Relaxed crystal structures

Bi15ScNb16O64 (P1), relaxed in r2SCAN:
{"group": "P1", "cell": {"a": 11.44, "b": 12.073, "c": 11.05, "alpha": 87.35, "beta": 58.7, "gamma": 88.91}, "sites": [["Sc", "1a", 0.2942, 0.8412, 0.2248], ["Bi", "1a", 0.9889, 0.1398, 0.4881], ["Bi", "1a", 0.5451, 0.3447, 0.4792], ["Bi", "1a", 0.2434, 0.6421, 0.7415], ["Bi", "1a", 0.7998, 0.8484, 0.7296], ["Bi", "1a", 0.492, 0.1424, 0.989], ["Bi", "1a", 0.0446, 0.3462, -0.021], ["Bi", "1a", 0.7438, 0.6395, 0.2419], ["Bi", "1a", 0.3906, 0.118, 0.3594], ["Bi", "1a", 0.1506, 0.3709, 0.605], ["Bi", "1a", 0.6378, 0.6174, 0.6165], ["Bi", "1a", 0.3995, 0.8718, 0.8634], ["Bi", "1a", 0.8845, 0.1171, 0.8665], ["Bi", "1a", 0.6516, 0.3691, 0.1049], ["Bi", "1a", 0.1375, 0.6217, 0.1158], ["Bi", "1a", 0.907, 0.8656, 0.3511], ["Nb", "1a", 0.6402, 0.067, 0.6121], ["Nb", "1a", 0.1542, 0.9171, 0.5971], ["Nb", "1a", 0.89, 0.5682, 0.861], ["Nb", "1a", 0.3953, 0.419, 0.8598], ["Nb", "1a", 0.1443, 0.065, 0.1108], ["Nb", "1a", 0.6403, 0.9183, 0.115], ["Nb", "1a", 0.3927, 0.5708, 0.3599], ["Nb", "1a", 0.8983, 0.4205, 0.3577], ["Nb", "1a", 0.7505, 0.3273, 0.7424], ["Nb", "1a", 0.2865, 0.1569, 0.726], ["Nb", "1a", -0.0013, 0.8279, 0.9901], ["Nb", "1a", 0.5326, 0.6626, 0.9827], ["Nb", "1a", 0.2496, 0.3275, 0.2436], ["Nb", "1a", 0.7904, 0.1584, 0.2258], ["Nb", "1a", 0.5021, 0.8272, 0.4958], ["Nb", "1a", 0.0441, 0.6629, 0.4746], ["O", "1a", 0.0607, 0.7982, 0.5906], ["O", "1a", 0.7208, 0.1859, 0.64], ["O", "1a", 0.7924, 0.9595, 0.5717], ["O", "1a", 0.2578, -0.0505, 0.3972], ["O", "1a", 0.046, 1.0142, 0.3042], ["O", "1a", 1.0028, 0.0252, 0.6398], ["O", "1a", 0.7417, 0.078, 0.3943], ["O", "1a", 0.3008, 0.8284, 0.5986], ["O", "1a", 0.3126, 0.3025, 0.8309], ["O", "1a", 0.9764, 0.682, 0.8909], ["O", "1a", 0.0457, 0.4567, 0.8167], ["O", "1a", 0.4927, 0.4766, 0.6683], ["O", "1a", 0.2946, 0.5125, 0.5509], ["O", "1a", 0.2444, 0.5294, 0.9023], ["O", "1a", -0.0057, 0.578, 0.6432], ["O", "1a", 0.5484, 0.3317, 0.8479], ["O", "1a", 0.5258, 0.8101, 0.116], ["O", "1a", 0.2279, 0.1843, 0.133], ["O", "1a", 0.2948, 0.9551, 0.079], ["O", "1a", 0.736, -0.0294, 0.92], ["O", "1a", 0.5438, 1.0145, 0.8066], ["O", "1a", 0.5007, 0.0368, 0.1497], ["O", "1a", 0.2454, 0.0727, 0.891], ["O", "1a", 0.7943, 0.8273, 1.0919], ["O", "1a", 0.8134, 0.3052, 0.3285], ["O", "1a", 0.4799, 0.6829, 0.3903], ["O", "1a", 0.5437, 0.4574, 0.3198], ["O", "1a", 0.99, 0.4796, 0.1683], ["O", "1a", 0.8011, 0.5078, 0.0517], ["O", "1a", 0.7437, 0.5299, 0.4048], ["O", "1a", 0.4952, 0.5753, 0.1449], ["O", "1a", 0.0478, 0.3293, 0.3456], ["O", "1a", 0.2588, 0.0548, 0.6224], ["O", "1a", 0.7789, 0.4329, 0.841], ["O", "1a", 0.9238, 0.2482, 0.6802], ["O", "1a", 0.3393, 0.2805, 0.5546], ["O", "1a", 0.1964, 0.1989, 0.4082], ["O", "1a", 0.1107, 0.2336, 0.7949], ["O", "1a", 0.7978, 0.4103, 0.5758], ["O", "1a", 0.4874, 0.1553, 0.6229], ["O", "1a", 0.5072, 0.5589, 0.8826], ["O", "1a", 0.0288, 0.9301, 0.0922], ["O", "1a", 0.1742, 0.7506, 0.9289], ["O", "1a", 0.59, 0.7859, 0.8166], ["O", "1a", 0.4487, 0.7061, 0.6684], ["O", "1a", 0.3557, 0.736, 0.052], ["O", "1a", 0.0468, 0.9079, 0.8239], ["O", "1a", 0.7364, 0.661, 0.8861], ["O", "1a", 0.7614, 0.0546, 0.1262], ["O", "1a", 0.275, 0.4339, 0.3428], ["O", "1a", 0.4256, 0.253, 0.1805], ["O", "1a", 0.8422, 0.2769, 0.0502], ["O", "1a", 0.6966, 0.2059, 0.9161], ["O", "1a", 0.6113, 0.2348, 0.292], ["O", "1a", 0.2953, 0.4096, 0.0766], ["O", "1a", 0.9908, 0.1554, 0.1242], ["O", "1a", 1.0153, 0.5571, 0.3768], ["O", "1a", 0.528, 0.93, 0.5982], ["O", "1a", 0.6777, 0.7502, 0.4295], ["O", "1a", 0.0983, 0.7856, 0.3051], ["O", "1a", 0.9449, 0.7104, 0.1721], ["O", "1a", 0.8676, 0.7368, 0.5391], ["O", "1a", 0.5505, 0.9139, 0.3303], ["O", "1a", 0.2495, 0.6708, 0.3664]]}
